Relaxed structures: P-3m1 Cs2PtC2(10-10) on F-43m CdS(110)

4 cells of Cs2PtC2(10-10) on 5 of CdS(110), with [1-210] along [001]; the film is strained by +4.0% and −0.3% in the plane and −2.1% along its normal. The learned potential PET-MAD placed the film on the substrate, for up to three pairs of terminations. DFT then relaxed up to 6 Å on each side of the interface, with the rest of the substrate held and the rest of the film rigid, and the same atoms of each slab alone.

The interface (40 C, 55 Cd, 40 Cs, 20 Pt and 55 S atoms), relaxed in r2SCAN+rVV10:
210
Lattice="0 5.862 0 -20.7254 0 0 0 0 60.48" pbc="T T F"
S -18.645 1.59 7.433
S -14.5 1.59 7.433
S -10.355 1.59 7.433
S -6.21 1.59 7.433
S -2.065 1.59 7.433
Cd -20.719 0.443 8.082
Cd -16.574 0.443 8.082
Cd -12.428 0.443 8.082
Cd -8.283 0.443 8.082
Cd -4.138 0.443 8.082
Cd -18.648 2.965 9.53
Cd -14.503 2.965 9.53
Cd -10.358 2.965 9.53
Cd -6.213 2.965 9.53
Cd -2.067 2.965 9.53
S -20.72 4.418 9.699
S -16.575 4.418 9.699
S -12.43 4.418 9.699
S -8.285 4.418 9.699
S -4.14 4.418 9.699
S -18.649 1.511 11.67
S -14.504 1.511 11.67
S -10.359 1.511 11.67
S -6.214 1.511 11.67
S -2.069 1.511 11.67
Cd -20.722 0.048 11.765
Cd -16.577 0.048 11.765
Cd -12.432 0.048 11.765
Cd -8.287 0.048 11.765
Cd -4.142 0.048 11.765
Cd -18.653 2.931 13.775
Cd -14.508 2.931 13.775
Cd -10.363 2.931 13.775
Cd -6.218 2.931 13.775
Cd -2.072 2.931 13.775
S -16.58 4.396 13.775
S -12.435 4.396 13.775
S -8.29 4.396 13.775
S -4.145 4.396 13.775
S 0 4.396 13.775
Cd -16.58 0 15.847
Cd -12.435 0 15.847
Cd -8.29 0 15.847
Cd -4.145 0 15.847
Cd 0 0 15.847
S -18.653 1.466 15.847
S -14.508 1.466 15.847
S -10.363 1.466 15.847
S -6.218 1.466 15.847
S -2.072 1.466 15.847
Cd -18.653 2.931 17.92
Cd -14.508 2.931 17.92
Cd -10.363 2.931 17.92
Cd -6.218 2.931 17.92
Cd -2.072 2.931 17.92
S -16.58 4.396 17.92
S -12.435 4.396 17.92
S -8.29 4.396 17.92
S -4.145 4.396 17.92
S 0 4.396 17.92
Cd -16.58 0 19.992
Cd -12.435 0 19.992
Cd -8.29 0 19.992
Cd -4.145 0 19.992
Cd 0 0 19.992
S -18.653 1.466 19.992
S -14.508 1.466 19.992
S -10.363 1.466 19.992
S -6.218 1.466 19.992
S -2.072 1.466 19.992
Cd -18.653 2.931 22.065
Cd -14.508 2.931 22.065
Cd -10.363 2.931 22.065
Cd -6.218 2.931 22.065
Cd -2.072 2.931 22.065
S -16.58 4.396 22.065
S -12.435 4.396 22.065
S -8.29 4.396 22.065
S -4.145 4.396 22.065
S 0 4.396 22.065
Cd -12.447 0.05 24.062
Cd -8.295 0.03 24.076
Cd -4.146 0.039 24.072
Cd -16.592 0.064 24.057
Cd -0.001 0.058 24.062
S -18.66 1.544 24.206
S -14.517 1.53 24.193
S -10.367 1.502 24.172
S -6.223 1.499 24.17
S -2.078 1.52 24.185
Cd -14.536 3.046 26.241
Cd -10.381 2.974 26.243
Cd -6.227 2.956 26.25
Cd -2.071 3.022 26.239
Cd -18.663 3.07 26.25
S -8.3 4.422 26.191
S -4.166 4.448 26.199
S -16.593 4.544 26.236
S -12.44 4.471 26.198
S -0.015 4.527 26.233
Cd -12.511 0.535 27.744
Cd -8.322 0.45 27.785
Cd -4.114 0.49 27.778
Cd -20.694 0.601 27.783
Cd -16.62 0.629 27.772
S -10.39 1.613 28.395
S -6.232 1.585 28.393
S -2.086 1.704 28.415
S -14.522 1.753 28.44
S -18.667 1.82 28.479
Cs -16.349 3.697 30.715
Cs -0.528 3.728 30.736
Cs -11.179 3.96 30.783
Cs -5.835 3.999 30.812
Pt -19.834 0.848 32.417
C -17.879 0.836 32.399
C -16.609 0.834 32.394
Pt -14.654 0.886 32.409
C -2.335 0.948 32.408
C -1.066 0.887 32.406
C -12.699 0.96 32.407
C -11.43 1.008 32.411
Pt -9.473 1.036 32.421
Pt -4.288 1.016 32.432
C -7.516 1.051 32.418
C -6.246 1.057 32.426
Cs -18.552 3.816 33.99
Cs -13.425 3.866 33.982
Cs -2.973 3.915 33.961
Cs -8.217 3.958 33.976
Cs -16.299 0.941 35.602
Cs -11.129 0.967 35.605
Cs -5.939 0.984 35.614
Cs -0.759 0.961 35.61
Pt -20.136 3.895 37.177
C -18.174 3.894 37.187
C -16.918 3.897 37.166
Pt -14.955 3.895 37.177
C -12.992 3.894 37.187
C -11.736 3.897 37.166
Pt -9.774 3.895 37.177
C -7.811 3.894 37.187
C -6.555 3.897 37.166
Pt -4.592 3.895 37.177
C -2.63 3.894 37.187
C -1.374 3.897 37.166
Cs -18.687 0.964 38.755
Cs -13.506 0.964 38.755
Cs -8.324 0.964 38.755
Cs -3.143 0.964 38.755
Cs -16.396 3.898 40.382
Cs -11.215 3.898 40.382
Cs -6.034 3.898 40.382
Cs -0.852 3.898 40.382
C -16.918 0.966 41.948
C -11.736 0.966 41.948
C -6.555 0.966 41.948
C -1.374 0.966 41.948
Pt -20.136 0.964 41.959
C -18.174 0.963 41.969
Pt -14.955 0.964 41.959
C -12.992 0.963 41.969
Pt -9.774 0.964 41.959
C -7.811 0.963 41.969
Pt -4.592 0.964 41.959
C -2.63 0.963 41.969
Cs -18.687 3.896 43.537
Cs -13.506 3.896 43.537
Cs -8.324 3.896 43.537
Cs -3.143 3.896 43.537
Cs -16.396 0.967 45.164
Cs -11.215 0.967 45.164
Cs -6.034 0.967 45.164
Cs -0.852 0.967 45.164
Pt -20.136 3.895 46.741
C -16.918 3.897 46.73
Pt -14.955 3.895 46.741
C -11.736 3.897 46.73
Pt -9.774 3.895 46.741
C -6.555 3.897 46.73
Pt -4.592 3.895 46.741
C -1.374 3.897 46.73
C -18.174 3.894 46.751
C -12.992 3.894 46.751
C -7.811 3.894 46.751
C -2.63 3.894 46.751
Cs -18.687 0.964 48.319
Cs -13.506 0.964 48.319
Cs -8.324 0.964 48.319
Cs -3.143 0.964 48.319
Cs -16.446 3.863 49.883
Cs -11.264 3.863 49.883
Cs -6.083 3.863 49.883
Cs -0.902 3.863 49.883
Pt -20.695 0.907 51.53
C -18.738 0.91 51.519
C -17.471 0.91 51.528
Pt -15.514 0.907 51.53
C -13.557 0.91 51.519
C -12.289 0.91 51.528
Pt -10.332 0.907 51.53
C -8.375 0.91 51.519
C -7.108 0.91 51.528
Pt -5.151 0.907 51.53
C -3.194 0.91 51.519
C -1.927 0.91 51.528
Cs -18.764 3.844 53.017
Cs -13.582 3.844 53.017
Cs -8.401 3.844 53.017
Cs -3.22 3.844 53.017

The strained slab of P-3m1 Cs2PtC2(10-10) alone (40 C, 40 Cs and 20 Pt atoms), relaxed in r2SCAN+rVV10:
100
Lattice="0 5.862 0 -20.7254 0 0 0 0 35.84" pbc="T T F"
Cs -11.021 3.628 6.913
Cs -16.195 3.792 6.907
Cs -5.839 4.004 6.906
Cs -0.653 4.186 6.911
C -12.375 0.723 8.335
C -11.107 0.715 8.336
Pt -14.335 0.786 8.347
Pt -9.15 0.809 8.345
C -16.293 0.884 8.338
C -17.556 0.989 8.337
C -7.193 0.952 8.336
C -5.93 1.047 8.337
Pt -19.511 1.14 8.346
Pt -3.972 1.144 8.346
C -2.011 1.212 8.334
C -0.744 1.231 8.335
Cs -13.39 3.753 10.002
Cs -8.196 3.805 9.998
Cs -18.556 3.998 9.997
Cs -3.026 4.035 10
Cs -11.088 0.908 11.536
Cs -16.274 0.969 11.543
Cs -5.908 0.963 11.542
Cs -0.724 1.021 11.535
Pt -20.142 3.894 13.139
C -18.18 3.893 13.15
C -16.924 3.896 13.128
Pt -14.961 3.894 13.139
C -12.998 3.893 13.15
C -11.742 3.896 13.128
Pt -9.78 3.894 13.139
C -7.817 3.893 13.15
C -6.561 3.896 13.128
Pt -4.598 3.894 13.139
C -2.636 3.893 13.15
C -1.38 3.896 13.128
Cs -18.693 0.963 14.717
Cs -13.512 0.963 14.717
Cs -8.33 0.963 14.717
Cs -3.149 0.963 14.717
Cs -16.402 3.897 16.345
Cs -11.221 3.897 16.345
Cs -6.04 3.897 16.345
Cs -0.858 3.897 16.345
Pt -20.142 0.963 17.922
C -18.18 0.962 17.932
C -16.924 0.965 17.91
Pt -14.961 0.963 17.922
C -12.998 0.962 17.932
C -11.742 0.965 17.91
Pt -9.78 0.963 17.922
C -7.817 0.962 17.932
C -6.561 0.965 17.91
Pt -4.598 0.963 17.922
C -2.636 0.962 17.932
C -1.38 0.965 17.91
Cs -18.693 3.894 19.499
Cs -13.512 3.894 19.499
Cs -8.33 3.894 19.499
Cs -3.149 3.894 19.499
Cs -16.402 0.966 21.127
Cs -11.221 0.966 21.127
Cs -6.04 0.966 21.127
Cs -0.858 0.966 21.127
Pt -20.142 3.894 22.704
C -18.18 3.893 22.714
C -16.924 3.896 22.693
Pt -14.961 3.894 22.704
C -12.998 3.893 22.714
C -11.742 3.896 22.693
Pt -9.78 3.894 22.704
C -7.817 3.893 22.714
C -6.561 3.896 22.693
Pt -4.598 3.894 22.704
C -2.636 3.893 22.714
C -1.38 3.896 22.693
Cs -18.693 0.963 24.282
Cs -13.512 0.963 24.282
Cs -8.33 0.963 24.282
Cs -3.149 0.963 24.282
Cs -16.452 3.862 25.845
Cs -11.271 3.862 25.845
Cs -6.089 3.862 25.845
Cs -0.908 3.862 25.845
Pt -20.701 0.906 27.493
C -18.744 0.908 27.482
C -17.477 0.909 27.49
Pt -15.52 0.906 27.493
C -13.563 0.908 27.482
C -12.295 0.909 27.49
Pt -10.338 0.906 27.493
C -8.381 0.908 27.482
C -7.114 0.909 27.49
Pt -5.157 0.906 27.493
C -3.2 0.908 27.482
C -1.933 0.909 27.49
Cs -18.77 3.843 28.98
Cs -13.588 3.843 28.98
Cs -8.407 3.843 28.98
Cs -3.226 3.843 28.98
